Relaxed surfaces of ScLiSe2 (R-3m)

Miller indices refer to the conventional cell with roughly a = 3.8 Å, c = 19.1 Å. A slab's termination, or an adsorbate's site, needn't be the most stable one. Unless it was free, the lattice is the bulk crystal's, which may come from another functional.

A (0001) slab (4 Li, 4 Sc and 8 Se atoms), relaxed in r2SCAN+rVV10:
16
Lattice="3.843 0 0 0 6.6563 0 0 0 27.6096" pbc="T T F"
Li 0 0.038 8.077
Se 0 2.242 9.093
Se 1.921 5.533 9.055
Sc 1.921 1.139 10.624
Sc 0 4.412 10.63
Se 1.921 3.344 12.176
Se 0 6.644 12.165
Li 0 2.183 13.822
Li 1.921 5.583 13.788
Se 1.921 1.122 15.445
Se 0 4.421 15.434
Sc 1.921 3.353 16.98
Sc 0 6.627 16.986
Se 1.921 5.523 18.517
Se 0 2.233 18.555
Li 1.921 1.071 19.533

A (0001) slab (2 Li, 2 Sc and 4 Se atoms), relaxed in r2SCAN+rVV10 with the first 4 atoms held:
8
Lattice="3.843 0 0 -1.9215 3.3281 0 0 0 25.976" pbc="T T F"
Se 1.921 1.109 10.537
Li 0 0 12.171
Se 0 2.219 13.805
Sc 1.921 1.109 15.349
Se 0 0 7.449
Sc 0 2.219 8.895
Se 0 0 17.049
Li 0 2.219 17.994

A (10-14) slab (6 Li, 6 Sc and 12 Se atoms), relaxed in r2SCAN+rVV10:
24
Lattice="3.843 0 0 0 7.7508 0 0 0 28.595" pbc="T T F"
Se 0 3.989 7.319
Se 0 7.684 7.467
Li 1.921 2.071 7.569
Sc 1.921 5.77 7.672
Li 0 3.879 10.039
Sc 0 0.04 10.169
Se 1.921 1.92 10.226
Se 1.921 5.859 10.257
Se 0 0.012 12.886
Sc 1.921 1.914 12.946
Se 0 3.81 12.956
Li 1.921 5.777 12.989
Se 1.921 1.906 15.639
Sc 0 3.802 15.649
Li 0 7.69 15.606
Se 1.921 5.704 15.709
Se 0 7.609 18.338
Se 0 3.796 18.369
Sc 1.921 5.677 18.426
Li 1.921 1.837 18.556
Sc 0 7.697 20.923
Li 0 3.645 21.026
Se 1.921 5.783 21.128
Se 1.921 1.727 21.276

A (10-17) slab (14 Li, 14 Sc and 28 Se atoms), relaxed in r2SCAN+rVV10:
56
Lattice="7.686 0 0 -1.9215 10.0344 0 0 0 29.654" pbc="T T F"
Li -0.001 5.531 7.82
Se 1.923 3.998 8.004
Se 5.763 3.996 8.005
Sc 3.84 2.259 8.734
Sc 0.003 2.251 8.761
Se 1.929 0.439 8.883
Se 5.757 0.45 8.885
Li 1.956 8.808 9.658
Li 5.728 8.806 9.656
Se -0.001 6.757 10.037
Se 3.844 6.754 10.082
Sc 1.946 4.929 10.547
Sc 5.741 4.928 10.547
Se 0.002 3.096 11.199
Se 3.842 3.081 11.184
Li 1.915 1.116 11.543
Li 5.771 1.127 11.557
Se 1.916 9.312 12.233
Se 5.77 9.311 12.23
Sc 0 7.471 12.71
Sc 3.843 7.461 12.689
Se 1.916 5.631 13.173
Se 5.77 5.63 13.174
Li -0.001 3.736 13.829
Li 3.844 3.736 13.835
Se 5.763 1.838 14.349
Se 1.923 1.841 14.357
Sc 3.85 -0.001 14.828
Sc 7.679 0.001 14.826
Se -0.001 8.194 15.297
Se 3.844 8.196 15.305
Li 1.923 6.299 15.825
Li 5.763 6.298 15.819
Se 0.005 4.403 16.481
Se 3.838 4.404 16.48
Sc 1.921 2.564 16.944
Sc 5.765 2.574 16.965
Se 0.005 0.723 17.421
Se 3.838 0.723 17.424
Li 0.006 8.919 18.111
Li 3.836 8.908 18.097
Se 1.92 6.938 18.455
Se 5.766 6.954 18.47
Sc -0.024 5.105 19.107
Sc 3.867 5.107 19.107
Se 1.922 3.277 19.617
Se 5.764 3.281 19.572
Li -0.034 1.226 19.996
Li 3.88 1.229 19.998
Se -0.007 9.596 20.771
Se 3.851 9.584 20.769
Sc 1.919 7.783 20.893
Sc 5.767 7.775 20.92
Se 3.845 6.038 21.649
Se -0.002 6.037 21.65
Li 1.923 4.503 21.834

A (1 0 -1 10) slab (7 Li, 7 Sc and 14 Se atoms), relaxed in r2SCAN+rVV10:
28
Lattice="3.843 0 0 0 12.785 0 0 0 26.4018" pbc="T T F"
Se 0 6.889 7.502
Sc 1.921 5.325 8.463
Li 0 11.459 8.689
Se 0 3.526 8.942
Se 1.921 9.963 9.013
Sc 0 8.177 9.769
Li 1.921 2.129 9.994
Se 0 0.108 10.721
Se 1.921 6.539 10.77
Li 0 4.674 11.419
Sc 1.921 11.091 11.508
Se 0 9.394 12.26
Se 1.921 2.976 12.47
Sc 0 1.233 13.201
Li 1.921 7.626 13.201
Se 1.921 12.276 13.932
Se 0 5.857 14.142
Sc 1.921 4.161 14.894
Li 0 10.578 14.983
Se 1.921 8.713 15.632
Se 0 2.359 15.681
Li 1.921 0.338 16.407
Sc 0 7.074 16.633
Se 1.921 5.289 17.389
Se 0 11.726 17.459
Li 0 3.793 17.713
Sc 1.921 9.927 17.939
Se 0 8.362 18.9
